Relaxed point defects in ZnSnP2 (P31m)

Each is one defect in a periodic cell, named by the atoms that it adds and removes. Nearby atoms may have rearranged, and its site needn't be the most stable one. Unless it was free, the lattice is the bulk crystal's, which may come from another functional.

S in place of one P atom (P47SSn24Zn24, charge -1), relaxed in r2SCAN+rVV10:
96
Lattice="0 0 -13.1147 6.8791 -11.9149 0 -6.8791 -11.9149 0" pbc="T T T"
Zn 0.003 -15.888 -13.1
Sn -3.469 -13.861 -13.06
Sn 3.477 -13.881 -13.078
Zn 0.001 -11.918 -13.09
Sn -3.468 -9.939 -13.056
Sn 3.482 -9.926 -13.083
Zn -3.429 -5.94 -13.097
Sn -0.005 -3.937 -13.074
Zn 3.44 -5.96 -13.021
Zn 0.004 -0.018 -12.919
S 0.495 -20.637 -10.986
P 0.011 -7.946 -10.753
P 3.355 -17.935 -10.722
P -3.47 -17.724 -10.67
P -0.063 -15.914 -10.708
P 0.167 -11.922 -10.719
P 3.499 -13.799 -10.561
P 3.554 -9.983 -10.563
P 0.036 -3.888 -10.556
P -0.001 -0.15 -10.622
P -3.557 -13.871 -10.542
P -3.473 -9.968 -10.535
Zn 5.823 -10.168 -9.855
Sn -1.049 -18.18 -9.773
Sn 2.283 -15.837 -9.808
Sn -1.172 -13.855 -9.801
Zn -4.711 -11.908 -9.838
Zn 2.343 -11.883 -9.801
Sn -1.115 -10.005 -9.79
Zn -4.493 -7.96 -9.816
Sn 2.378 -7.89 -9.812
Sn -1.185 -5.906 -9.802
Zn 2.286 -3.96 -9.79
Zn -1.131 -1.97 -9.821
P -1.054 -21.901 -7.465
P 2.292 -19.74 -7.449
P 5.783 -13.76 -7.442
P -4.727 -11.897 -7.448
P 2.2 -11.888 -7.426
P 2.331 -4.039 -7.406
P 2.237 -15.935 -7.284
P -1.069 -13.873 -7.277
P -1.06 -9.913 -7.274
P 2.254 -7.833 -7.287
P -1.195 -6.009 -7.283
P -1.25 -17.7 -7.208
Zn 3.433 -17.847 -6.562
Zn -0.009 -15.857 -6.564
Sn -3.478 -9.921 -6.561
Sn 3.483 -9.906 -6.56
Zn 0.009 -7.926 -6.612
Sn -0.062 -19.786 -6.516
Sn -3.466 -13.859 -6.523
Sn 3.463 -13.878 -6.524
Zn -0.005 -11.903 -6.532
Zn 3.43 -5.94 -6.47
Sn -0.014 -3.911 -6.525
Zn -0.004 -23.795 -6.4
P 3.39 -17.925 -4.176
P -0.003 -15.87 -4.154
P 0.104 -11.907 -4.151
P 0.003 -7.93 -4.192
P -6.871 -11.921 -4.099
P 3.371 -5.846 -4.1
P 0.055 -19.972 -3.997
P -3.571 -13.869 -3.992
P 3.504 -13.779 -4
P 3.508 -10.022 -4.034
P -3.563 -9.924 -4.036
P 0.051 -3.839 -3.999
Zn 5.783 -13.778 -3.278
Zn -4.715 -11.885 -3.274
Zn 5.783 -10.05 -3.32
Zn -4.565 -7.922 -3.297
Sn -1.164 -17.937 -3.205
Zn -4.599 -15.856 -3.206
Sn 2.353 -15.844 -3.218
Sn -1.205 -13.835 -3.214
Zn 2.292 -11.893 -3.243
Sn -1.203 -9.966 -3.244
Sn 2.36 -7.958 -3.222
Sn -1.165 -5.872 -3.238
P -4.724 -11.894 -0.876
P 2.2 -11.9 -0.865
P 5.781 -10.117 -0.94
P -4.468 -7.848 -0.934
P -1.08 -1.871 -0.889
P -4.528 -15.965 -0.837
P -1.181 -17.822 -0.676
P 2.251 -15.95 -0.71
P -1.068 -13.905 -0.704
P -1.071 -9.943 -0.731
P 2.259 -7.857 -0.712
P -1.181 -6.028 -0.724
Sn 0.055 -19.975 -0.145
Zn 0.003 -7.961 -0.052

S in place of one P atom (P47SSn24Zn24, atomic moments summing to 0.6 μB), loosely relaxed in r2SCAN+rVV10:
96
Lattice="0 0 -13.1147 6.8791 -11.9149 0 -6.8791 -11.9149 0" pbc="T T T"
Zn -3.424 -17.883 -13.086
Sn -3.457 -13.88 -13.076
Sn 3.486 -13.891 -13.08
Zn 0.003 -11.928 -13.094
Sn -3.439 -9.972 -13.09
Sn 3.472 -9.943 -13.084
Zn -3.415 -5.943 -13.093
Sn 0.007 -3.949 -13.08
Zn -6.853 -11.956 -12.941
P 0.005 -7.938 -10.755
S 0.135 -20.061 -10.738
P 3.374 -17.948 -10.719
P -3.49 -17.77 -10.717
P -0.026 -15.899 -10.741
P 0.124 -11.903 -10.72
P -3.559 -13.891 -10.554
P 3.51 -13.791 -10.561
P -6.85 -11.956 -10.645
P -3.547 -9.957 -10.571
P 3.542 -10.014 -10.563
P 0.045 -3.855 -10.559
Sn 2.329 -15.848 -9.797
Sn -1.185 -13.848 -9.804
Zn 5.782 -13.803 -9.833
Zn -4.694 -11.918 -9.829
Zn 2.311 -11.897 -9.802
Zn 5.812 -10.119 -9.829
Sn -1.179 -9.976 -9.797
Zn -4.514 -7.965 -9.805
Sn 2.366 -7.942 -9.8
Sn -1.169 -5.887 -9.797
Zn 2.291 -3.974 -9.801
Sn -1.165 -17.971 -9.696
P -1.058 -21.937 -7.449
P 2.318 -19.759 -7.439
P -4.536 -15.969 -7.423
P 5.796 -13.773 -7.449
P -4.72 -11.91 -7.447
P 2.201 -11.904 -7.427
P 2.257 -15.952 -7.28
P -1.064 -13.886 -7.288
P -1.063 -9.923 -7.283
P 2.259 -7.853 -7.283
P -1.188 -6.019 -7.284
P -1.222 -17.732 -7.148
Zn 0.02 -15.846 -6.565
Zn 0.008 -7.937 -6.615
Sn -0.027 -19.85 -6.513
Sn -3.461 -13.875 -6.529
Sn 3.477 -13.885 -6.526
Zn -0.002 -11.912 -6.541
Sn -3.468 -9.943 -6.542
Sn 3.482 -9.928 -6.543
Zn 3.415 -5.954 -6.478
Zn -3.435 -5.95 -6.542
Sn -0.004 -3.925 -6.531
Zn -6.874 -11.914 -6.392
P 3.391 -17.951 -4.162
P 0.011 -15.875 -4.161
P 0.104 -11.915 -4.164
P 0.004 -7.939 -4.199
P -6.865 -11.923 -4.092
P 3.373 -5.863 -4.113
P 0.063 -19.988 -3.993
P -3.565 -13.881 -4.005
P 3.516 -13.782 -4.004
P 3.521 -10.039 -4.018
P -3.563 -9.93 -4.018
P 0.054 -3.842 -4.008
Zn 5.792 -13.783 -3.28
Zn -4.704 -11.902 -3.286
Zn 5.795 -10.056 -3.295
Sn -1.195 -9.974 -3.25
Zn -4.571 -7.933 -3.258
Sn -1.158 -17.945 -3.239
Zn -4.593 -15.867 -3.232
Sn 2.371 -15.851 -3.229
Sn -1.201 -13.843 -3.225
Zn 2.287 -11.907 -3.248
Sn 2.36 -7.975 -3.231
Sn -1.159 -5.879 -3.244
P -4.525 -15.971 -0.862
P -4.709 -11.917 -0.895
P 2.2 -11.918 -0.869
P 5.789 -10.123 -0.905
P -4.477 -7.862 -0.885
P -1.07 -1.885 -0.891
P -1.171 -17.832 -0.713
P 2.27 -15.961 -0.719
P -1.058 -13.915 -0.714
P -1.047 -9.944 -0.737
P 2.263 -7.869 -0.72
P -1.176 -6.035 -0.73
Sn 0.04 -19.972 -0.12
Zn 0.01 -7.955 -0.054
Zn 0.017 -15.906 -0.039

S in place of one P atom (P95SSn48Zn48, charge +1), relaxed in r2SCAN+rVV10:
192
Lattice="-6.8791 -11.9149 6.5573 13.7581 0 6.5573 -6.8791 11.9149 13.1147" pbc="T T T"
Zn -0.004 0.006 0.137
S 0.004 -0.005 2.496
Zn -1.114 -1.945 3.304
Zn 2.241 -0.008 3.305
Zn -1.115 1.932 3.304
P -4.537 -7.851 5.685
P 2.344 -4.06 5.699
P -1.074 -1.86 5.675
P 2.148 0 5.675
P 9.068 0.004 5.685
P -1.069 1.852 5.676
P -1.189 -6.03 5.834
P -4.623 -4.042 5.832
P 5.817 -1.986 5.834
P 5.813 1.982 5.832
Sn -3.456 -9.939 6.581
Zn 3.447 -5.97 6.578
Zn -3.435 -5.948 6.579
Sn -0.006 -3.941 6.588
Sn -3.412 -1.97 6.589
Sn 3.416 -1.966 6.588
Sn 10.335 -1.976 6.581
Zn 6.869 0.001 6.578
Sn -3.41 1.976 6.584
Sn 3.412 1.97 6.589
Sn -0.006 3.94 6.584
Zn -3.439 5.957 6.581
Zn 0.004 -0.007 6.759
P -0.008 -7.948 8.921
P -6.879 -3.982 8.921
P 6.888 -3.966 8.922
P 6.889 3.966 8.921
P -3.484 -6.036 8.957
P 3.386 -5.863 8.955
P 0.003 -0.004 9.048
P 6.97 0 8.956
P -3.491 6.048 8.961
P -3.584 -9.928 9.102
P -6.804 -8.066 9.103
P 0.052 -3.85 9.106
P 3.308 -1.97 9.107
P -3.364 -1.871 9.108
P 10.39 -1.86 9.103
P -3.362 1.879 9.104
P 10.388 1.859 9.103
P 3.303 1.978 9.108
P 0.054 3.851 9.103
Zn -1.086 -1.877 9.846
Zn 2.168 0.002 9.847
Zn -1.083 1.876 9.832
Sn -1.205 -9.98 9.881
Sn 2.363 -7.966 9.87
Zn -4.572 -7.922 9.88
Sn -8.041 -6.034 9.879
Sn 5.718 -6.028 9.871
Sn -1.156 -5.884 9.879
Zn 2.291 -3.967 9.868
Sn -4.516 -3.942 9.877
Sn 9.247 -3.946 9.881
Sn 5.675 -1.94 9.879
Zn -4.593 0.009 9.87
Zn 9.147 -0.002 9.881
Sn 5.673 1.941 9.877
Sn -4.517 3.948 9.875
Sn 9.248 3.947 9.879
Zn 2.29 3.982 9.87
Sn -1.159 5.886 9.875
Zn -4.589 7.948 9.861
P 5.797 -10.04 12.249
P -4.536 -7.853 12.249
P 2.339 -4.05 12.243
P -1.078 -1.866 12.233
P -4.682 0.001 12.245
P 2.155 0.001 12.233
P 9.068 0.002 12.249
P -1.074 1.86 12.226
P 2.34 4.055 12.245
P -4.536 7.856 12.238
P 2.253 -7.863 12.384
P -1.191 -6.025 12.39
P -8.074 -5.889 12.388
P 5.684 -5.883 12.384
P -4.622 -4.04 12.386
P -7.942 -1.989 12.393
P 5.813 -1.981 12.39
P -7.946 1.98 12.393
P 5.81 1.983 12.386
P -4.622 4.043 12.387
P 9.137 4.048 12.388
P 5.693 5.884 12.393
P -1.19 6.024 12.387
P 2.258 7.872 12.394
Sn 3.458 -9.935 13.139
Sn 6.874 -7.962 13.139
Zn 0 -7.941 13.063
Zn 3.438 -5.954 13.132
Zn -3.438 -5.943 13.136
Zn -6.874 -3.979 13.066
Zn 6.878 -3.97 13.063
Sn -0.009 -3.933 13.149
Sn -3.404 -1.971 13.15
Sn 3.411 -1.959 13.15
Zn -6.883 -0.002 13.132
Zn 6.866 0.006 13.136
Sn -3.401 1.973 13.143
Sn 3.41 1.963 13.15
Sn -0.008 3.931 13.143
Zn -6.875 3.966 13.065
Zn 6.883 3.964 13.065
Zn -3.435 5.949 13.131
Zn 3.443 5.96 13.133
Zn 0.003 7.937 13.066
Sn -6.881 7.96 13.138
Sn -3.454 9.939 13.138
Zn 0.003 -0.004 13.304
P -3.482 -6.046 15.515
P 3.389 -5.87 15.515
P -6.873 -3.972 15.481
P -6.769 0.004 15.514
P 6.978 -0.007 15.515
P -6.878 3.982 15.481
P 6.877 3.966 15.48
P 3.382 5.864 15.515
P -3.485 6.038 15.513
P -0.009 7.948 15.481
P 0 0 15.602
P 0.061 -3.855 15.672
P -10.448 -1.966 15.675
P 3.308 -1.979 15.672
P -3.359 -1.879 15.672
P -3.366 1.874 15.667
P -10.454 1.98 15.677
P 3.308 1.97 15.672
P 0.061 3.853 15.667
P -6.8 8.059 15.66
P 6.927 8.065 15.675
P -3.579 9.919 15.66
P 3.513 10.044 15.677
Sn -1.152 -5.887 16.438
Zn 2.294 -3.974 16.444
Sn -4.509 -3.948 16.437
Sn -8.077 -1.935 16.427
Zn -1.078 -1.878 16.404
Sn 5.675 -1.944 16.438
Zn -4.583 -0.004 16.437
Zn 2.166 -0.005 16.404
Sn -8.082 1.939 16.425
Zn -1.085 1.88 16.393
Sn 5.675 1.932 16.437
Sn -4.513 3.942 16.434
Zn 2.295 3.967 16.437
Sn -1.156 5.88 16.434
Sn -8.039 6.031 16.439
Sn 5.715 6.027 16.427
Zn -4.571 7.918 16.449
Sn 2.362 7.969 16.425
Sn -1.203 9.978 16.44
P 2.34 -4.052 18.817
P -1.076 -1.865 18.794
P -11.597 0.001 18.82
P -4.682 0 18.814
P 2.153 -0.001 18.794
P -1.071 1.855 18.789
P 2.341 4.054 18.814
P 5.798 10.043 18.82
P -7.936 -1.983 18.942
P -7.94 1.982 18.939
P -4.619 4.04 18.947
P 5.685 5.881 18.942
P -1.189 6.02 18.947
P 2.253 7.867 18.939
Zn -6.87 3.966 19.619
Zn 0.002 7.932 19.62
Sn -0.012 -3.935 19.708
Sn -3.401 -1.975 19.709
Sn 3.414 -1.956 19.708
Zn -6.885 0.003 19.689
Sn -3.396 1.971 19.704
Sn 3.411 1.958 19.709
Sn -0.009 3.927 19.704
Zn 3.44 5.964 19.689
Zn 0.005 -0.009 19.871
P -6.787 0.001 22.07
P 3.394 5.879 22.07
P 0.002 -0.002 22.168
P -3.364 1.88 22.229
P 0.054 3.854 22.228
Zn -1.083 -1.87 22.972
Zn -4.597 0.009 22.98
Zn 2.161 0.004 22.972
Zn -1.081 1.872 22.955
Zn 2.29 3.986 22.98
